Relaxed structures: HfNb3O6

In HfNb3O6, one Hf atom in 4 was replaced by Y or La. All runs used one cell of 40 atoms, in which the atoms and the lattice relaxed.

HfNb3O6 (R-3), relaxed in r2SCAN+D3(BJ)-ATM:
{"group": "R-3", "cell": {"a": 8.136, "c": 14.516}, "sites": [["Hf", "6c", 0, 0, 0.2243], ["Nb", "18f", 0.0217, 0.8113, 0.4225], ["O", "18f", 0.0229, 0.8181, 0.6727], ["O", "18f", 0.082, 0.5783, 0.8302]]}

Y substituting for Hf in HfNb3O6 (R-3), 1 in 4, spin-polarized, relaxed in r2SCAN:
{"group": "R3", "cell": {"a": 8.224, "c": 28.93}, "sites": [["Hf", "3a", 0, 0, 0.3886], ["Hf", "3a", 0, 0, 0.6115], ["Hf", "3a", 0, 0, 0.889], ["Nb", "9b", 0.0205, 0.21, 0.2885], ["Nb", "9b", 0.0239, 0.2112, 0.789], ["Nb", "9b", 0.1428, 0.6871, 0.8774], ["Nb", "9b", 0.1501, 0.6941, 0.3776], ["O", "9b", 0.0189, 0.2079, 0.166], ["O", "9b", 0.0255, 0.2046, 0.6624], ["O", "9b", 0.0815, 0.4981, 0.0846], ["O", "9b", 0.0815, 0.5087, 0.5857], ["O", "9b", 0.1523, 0.6859, 0.003], ["O", "9b", 0.1533, 0.6899, 0.5038], ["O", "9b", 0.1579, 0.7612, 0.7475], ["O", "9b", 0.1719, 0.7579, 0.2485], ["Y", "3a", 0, 0, 0.109]]}

Y substituting for Hf in HfNb3O6 (R-3), 1 in 4, spin-polarized, relaxed in PBEsol:
{"group": "R3", "cell": {"a": 8.179, "c": 28.778}, "sites": [["Hf", "3a", 0, 0, 0.3885], ["Hf", "3a", 0, 0, 0.6115], ["Hf", "3a", 0, 0, 0.8886], ["Nb", "9b", 0.0219, 0.2118, 0.2888], ["Nb", "9b", 0.0257, 0.2121, 0.789], ["Nb", "9b", 0.1442, 0.6884, 0.8774], ["Nb", "9b", 0.1498, 0.6955, 0.3773], ["O", "9b", 0.0202, 0.2101, 0.166], ["O", "9b", 0.0276, 0.2066, 0.6625], ["O", "9b", 0.0809, 0.4955, 0.0846], ["O", "9b", 0.0812, 0.506, 0.5857], ["O", "9b", 0.1523, 0.6877, 0.003], ["O", "9b", 0.1528, 0.6912, 0.5035], ["O", "9b", 0.1558, 0.7582, 0.7474], ["O", "9b", 0.1699, 0.7562, 0.2485], ["Y", "3a", 0, 0, 0.1095]]}

Y substituting for Hf in HfNb3O6 (R-3), 1 in 4, spin-polarized, relaxed in HSE06:
{"group": "R3", "cell": {"a": 8.207, "c": 28.867}, "sites": [["Hf", "3a", 0, 0, 0.1111], ["Hf", "3a", 0, 0, 0.3882], ["Hf", "3a", 0, 0, 0.6118], ["Nb", "9b", 0.0215, 0.808, 0.7892], ["Nb", "9b", 0.0255, 0.8169, 0.289], ["Nb", "9b", 0.1456, 0.4581, 0.3785], ["Nb", "9b", 0.1469, 0.4583, 0.8779], ["O", "9b", 0.0191, 0.8193, 0.6643], ["O", "9b", 0.0213, 0.8184, 0.1625], ["O", "9b", 0.0622, 0.5682, 0.5856], ["O", "9b", 0.0797, 0.5754, 0.0849], ["O", "9b", 0.147, 0.4616, 0.4999], ["O", "9b", 0.1526, 0.4633, 0.0044], ["O", "9b", 0.1679, 0.4133, 0.2489], ["O", "9b", 0.1762, 0.4138, 0.7475], ["Y", "3a", 0, 0, 0.8911]]}

La substituting for Hf in HfNb3O6 (R-3), 1 in 4, spin-polarized, relaxed in r2SCAN:
{"group": "R3", "cell": {"a": 8.288, "c": 28.959}, "sites": [["Hf", "3a", 0, 0, 0.1113], ["Hf", "3a", 0, 0, 0.3896], ["Hf", "3a", 0, 0, 0.6104], ["La", "3a", 0, 0, 0.8949], ["Nb", "9b", 0.0181, 0.8129, 0.7881], ["Nb", "9b", 0.0362, 0.8238, 0.2901], ["Nb", "9b", 0.1376, 0.4528, 0.3775], ["Nb", "9b", 0.1523, 0.4601, 0.8778], ["O", "9b", 0.0161, 0.821, 0.6637], ["O", "9b", 0.0238, 0.8214, 0.1627], ["O", "9b", 0.0495, 0.5749, 0.5864], ["O", "9b", 0.0795, 0.5696, 0.0844], ["O", "9b", 0.138, 0.4573, 0.4985], ["O", "9b", 0.1557, 0.4134, 0.2498], ["O", "9b", 0.1583, 0.4594, 0.0055], ["O", "9b", 0.1788, 0.4154, 0.7468]]}

La substituting for Hf in HfNb3O6 (R-3), 1 in 4, spin-polarized, relaxed in PBEsol:
{"group": "R3", "cell": {"a": 8.241, "c": 28.763}, "sites": [["Hf", "3a", 0, 0, 0.1111], ["Hf", "3a", 0, 0, 0.3893], ["Hf", "3a", 0, 0, 0.6106], ["La", "3a", 0, 0, 0.895], ["Nb", "9b", 0.0193, 0.8117, 0.7887], ["Nb", "9b", 0.0388, 0.8244, 0.2902], ["Nb", "9b", 0.1408, 0.4551, 0.3775], ["Nb", "9b", 0.1519, 0.4574, 0.8775], ["O", "9b", 0.0173, 0.8194, 0.6633], ["O", "9b", 0.0261, 0.8215, 0.1629], ["O", "9b", 0.0499, 0.5794, 0.586], ["O", "9b", 0.0789, 0.5715, 0.0844], ["O", "9b", 0.138, 0.4561, 0.4991], ["O", "9b", 0.1521, 0.4133, 0.2494], ["O", "9b", 0.1589, 0.4578, 0.0051], ["O", "9b", 0.1779, 0.4144, 0.747]]}

La substituting for Hf in HfNb3O6 (R-3), 1 in 4, spin-polarized, relaxed in r2SCAN+D3(BJ)-ATM:
{"group": "R3", "cell": {"a": 8.271, "c": 28.863}, "sites": [["Hf", "3a", 0, 0, 0.3899], ["Hf", "3a", 0, 0, 0.6102], ["Hf", "3a", 0, 0, 0.8889], ["La", "3a", 0, 0, 0.1045], ["Nb", "9b", 0.0182, 0.2138, 0.2892], ["Nb", "9b", 0.0266, 0.2073, 0.789], ["Nb", "9b", 0.1459, 0.6848, 0.8784], ["Nb", "9b", 0.1577, 0.7041, 0.3765], ["O", "9b", 0.0144, 0.2099, 0.1679], ["O", "9b", 0.0336, 0.2084, 0.6611], ["O", "9b", 0.0732, 0.2532, 0.417], ["O", "9b", 0.0821, 0.5123, 0.5867], ["O", "9b", 0.138, 0.7554, 0.7472], ["O", "9b", 0.1541, 0.6831, 0.0031], ["O", "9b", 0.1549, 0.6917, 0.5041], ["O", "9b", 0.1765, 0.7635, 0.2487]]}

La substituting for Hf in HfNb3O6 (R-3), 1 in 4, spin-polarized, relaxed in HSE06:
{"group": "R3", "cell": {"a": 8.273, "c": 28.898}, "sites": [["Hf", "3a", 0, 0, 0.3894], ["Hf", "3a", 0, 0, 0.6105], ["Hf", "3a", 0, 0, 0.8885], ["La", "3a", 0, 0, 0.1057], ["Nb", "9b", 0.019, 0.2146, 0.2891], ["Nb", "9b", 0.0233, 0.205, 0.7888], ["Nb", "9b", 0.1472, 0.6853, 0.8788], ["Nb", "9b", 0.1566, 0.6997, 0.3769], ["O", "9b", 0.014, 0.2084, 0.1686], ["O", "9b", 0.0285, 0.2054, 0.6612], ["O", "9b", 0.0787, 0.4934, 0.0836], ["O", "9b", 0.0808, 0.5112, 0.5865], ["O", "9b", 0.1477, 0.7646, 0.7466], ["O", "9b", 0.1535, 0.6878, 0.5039], ["O", "9b", 0.1549, 0.6821, 0.0025], ["O", "9b", 0.1766, 0.7649, 0.2489]]}
